Relaxed structures from a DFT study of gaseous SiMeCl2; name: dichloro(methyl)silicon

They can include metastable forms and fragments. An ion may have rearranged or come apart. Learned potentials proposed many of the starting structures.

The neutral form of SiMeCl2 (1 C, 2 Cl, 3 H and 1 Si atoms, doublet), relaxed in ωB97X-D3(BJ):
7
pbc="F F F"
Si 0.335 -0.433 -0.923
C -0.694 0.14 0.522
H -1.157 -0.714 1.019
H -1.473 0.826 0.183
H -0.046 0.66 1.234
Cl 1.219 1.201 -1.802
Cl 1.816 -1.681 -0.234

The cation of SiMeCl2 (1 C, 2 Cl, 3 H and 1 Si atoms, charge +1, singlet), relaxed in ωB97X-D3(BJ):
7
pbc="F F F"
Si 0.752 -0.152 -0.471
C -0.77 0.173 0.459
H -0.684 -0.322 1.435
H -1.627 -0.256 -0.067
H -0.901 1.245 0.617
Cl 2.228 1.13 -0.511
Cl 1.003 -1.817 -1.463

The anion of SiMeCl2 (1 C, 2 Cl, 3 H and 1 Si atoms, charge -1, singlet), relaxed in ωB97X-D3(BJ):
7
pbc="F F F"
Si 0.068 -0.72 1.044
C -0.102 -0.19 -0.795
H -0.043 0.895 -0.914
H -1.065 -0.539 -1.185
H 0.698 -0.657 -1.382
Cl -1.44 0.719 1.8
Cl 1.884 0.492 1.431
